Relaxed crystal structures

LuY17Ir6O36 (P1), relaxed in r2SCANh:
{"group": "P1", "cell": {"a": 9.504, "b": 9.507, "c": 10.426, "alpha": 89.95, "beta": 90.02, "gamma": 59.96}, "sites": [["Lu", "1a", 0.7109, 0.8891, 0.5317], ["Y", "1a", 0.2908, 0.1112, 0.4709], ["Y", "1a", 0.4019, 0.7106, 0.529], ["Y", "1a", 0.6, 0.288, 0.4718], ["Y", "1a", 0.8888, 0.401, 0.5292], ["Y", "1a", 0.1098, 0.6017, 0.4713], ["Y", "1a", 0.3774, 0.5556, 0.8629], ["Y", "1a", 0.9552, 0.7785, 0.8034], ["Y", "1a", 0.0672, 0.3777, 0.8625], ["Y", "1a", 0.2659, 0.9559, 0.8033], ["Y", "1a", 0.5554, 0.067, 0.862], ["Y", "1a", 0.778, 0.2665, 0.8042], ["Y", "1a", 0.0446, 0.2216, 0.1964], ["Y", "1a", 0.6226, 0.4444, 0.138], ["Y", "1a", 0.7332, 0.0437, 0.1976], ["Y", "1a", 0.933, 0.6223, 0.1368], ["Y", "1a", 0.222, 0.7334, 0.1964], ["Y", "1a", 0.4448, 0.9325, 0.1364], ["Ir", "1a", -0.0002, 0, 0.0002], ["Ir", "1a", -0.0006, 0.0003, 0.5], ["Ir", "1a", 0.667, 0.6669, 0.334], ["Ir", "1a", 0.6666, 0.6668, 0.8327], ["Ir", "1a", 0.3338, 0.3331, 0.6665], ["Ir", "1a", 0.3335, 0.333, 0.1671], ["O", "1a", 0.3627, 0.4953, 0.5528], ["O", "1a", 0.6376, 0.5046, 0.4473], ["O", "1a", 0.1428, 0.3632, 0.552], ["O", "1a", 0.8542, 0.642, 0.4504], ["O", "1a", 0.4976, 0.1397, 0.5547], ["O", "1a", 0.5099, 0.8573, 0.4501], ["O", "1a", 0.0318, 0.1774, 0.4031], ["O", "1a", 0.9653, 0.8252, 0.5971], ["O", "1a", 0.7897, 0.0284, 0.4053], ["O", "1a", 0.2088, 0.9692, 0.5962], ["O", "1a", 0.1776, 0.7917, 0.4032], ["O", "1a", 0.8231, 0.2088, 0.5975], ["O", "1a", 0.0296, 0.1616, 0.8864], ["O", "1a", 0.3035, 0.1719, 0.7801], ["O", "1a", 0.8087, 0.0295, 0.886], ["O", "1a", 0.5243, 0.3043, 0.7807], ["O", "1a", 0.1611, 0.8092, 0.8858], ["O", "1a", 0.1715, 0.5249, 0.779], ["O", "1a", 0.6973, 0.8443, 0.7342], ["O", "1a", 0.6356, 0.4897, 0.9309], ["O", "1a", 0.4579, 0.6975, 0.736], ["O", "1a", 0.8752, 0.6359, 0.9299], ["O", "1a", 0.8443, 0.458, 0.7361], ["O", "1a", 0.4891, 0.8753, 0.9297], ["O", "1a", 0.6962, 0.8274, 0.2185], ["O", "1a", 0.9702, 0.8386, 0.1143], ["O", "1a", 0.4757, 0.6961, 0.2199], ["O", "1a", 0.1911, 0.9701, 0.1139], ["O", "1a", 0.8285, 0.4755, 0.2198], ["O", "1a", 0.8386, 0.1902, 0.1149], ["O", "1a", 0.3642, 0.5107, 0.0698], ["O", "1a", 0.3033, 0.1547, 0.2639], ["O", "1a", 0.1252, 0.3641, 0.0694], ["O", "1a", 0.5421, 0.3019, 0.2647], ["O", "1a", 0.5109, 0.1249, 0.0693], ["O", "1a", 0.1553, 0.5418, 0.2646]]}

Y17BiIr6O36 (P1), relaxed in r2SCANh:
{"group": "P1", "cell": {"a": 9.565, "b": 9.565, "c": 10.356, "alpha": 89.85, "beta": 89.89, "gamma": 59.94}, "sites": [["Bi", "1a", 0.7141, 0.887, 0.5301], ["Y", "1a", 0.288, 0.1116, 0.4709], ["Y", "1a", 0.398, 0.7124, 0.5286], ["Y", "1a", 0.5993, 0.29, 0.4711], ["Y", "1a", 0.8879, 0.3991, 0.5281], ["Y", "1a", 0.1125, 0.5981, 0.4715], ["Y", "1a", 0.3783, 0.5549, 0.8613], ["Y", "1a", 0.9569, 0.7782, 0.8105], ["Y", "1a", 0.0663, 0.3782, 0.8611], ["Y", "1a", 0.2678, 0.9556, 0.8074], ["Y", "1a", 0.5534, 0.0695, 0.8643], ["Y", "1a", 0.7783, 0.2659, 0.8056], ["Y", "1a", 0.0443, 0.2211, 0.1937], ["Y", "1a", 0.6224, 0.4432, 0.1385], ["Y", "1a", 0.7346, 0.043, 0.1937], ["Y", "1a", 0.9334, 0.6204, 0.1397], ["Y", "1a", 0.2219, 0.733, 0.1938], ["Y", "1a", 0.4445, 0.9324, 0.1415], ["Ir", "1a", 0.0002, -0.0002, 0.0001], ["Ir", "1a", 0.0029, 0.0009, 0.5005], ["Ir", "1a", 0.6649, 0.665, 0.3297], ["Ir", "1a", 0.6667, 0.6658, 0.8351], ["Ir", "1a", 0.3304, 0.3364, 0.6683], ["Ir", "1a", 0.3329, 0.3334, 0.1665], ["O", "1a", 0.3613, 0.4967, 0.5543], ["O", "1a", 0.6355, 0.5049, 0.4453], ["O", "1a", 0.1394, 0.3642, 0.5558], ["O", "1a", 0.8594, 0.6325, 0.4422], ["O", "1a", 0.486, 0.1518, 0.5505], ["O", "1a", 0.4927, 0.8584, 0.4345], ["O", "1a", 0.0327, 0.1769, 0.4029], ["O", "1a", 0.9698, 0.8243, 0.5987], ["O", "1a", 0.7998, 0.0371, 0.3994], ["O", "1a", 0.2109, 0.9679, 0.5997], ["O", "1a", 0.1756, 0.7912, 0.4025], ["O", "1a", 0.8237, 0.2088, 0.5972], ["O", "1a", 0.0293, 0.1625, 0.8879], ["O", "1a", 0.3042, 0.1717, 0.7811], ["O", "1a", 0.8072, 0.0306, 0.8888], ["O", "1a", 0.525, 0.3039, 0.779], ["O", "1a", 0.1636, 0.8082, 0.8882], ["O", "1a", 0.1696, 0.5274, 0.783], ["O", "1a", 0.7005, 0.8425, 0.7421], ["O", "1a", 0.6347, 0.4887, 0.9304], ["O", "1a", 0.4588, 0.6991, 0.7369], ["O", "1a", 0.8752, 0.6335, 0.9317], ["O", "1a", 0.8421, 0.4583, 0.7363], ["O", "1a", 0.491, 0.8753, 0.9324], ["O", "1a", 0.697, 0.8273, 0.2184], ["O", "1a", 0.971, 0.8359, 0.111], ["O", "1a", 0.4747, 0.6938, 0.2176], ["O", "1a", 0.1918, 0.9698, 0.1125], ["O", "1a", 0.8304, 0.4719, 0.2203], ["O", "1a", 0.8376, 0.1909, 0.112], ["O", "1a", 0.366, 0.5092, 0.0693], ["O", "1a", 0.299, 0.1584, 0.2628], ["O", "1a", 0.1247, 0.3652, 0.0693], ["O", "1a", 0.5419, 0.2995, 0.2636], ["O", "1a", 0.5091, 0.1247, 0.0709], ["O", "1a", 0.1573, 0.5418, 0.2642]]}
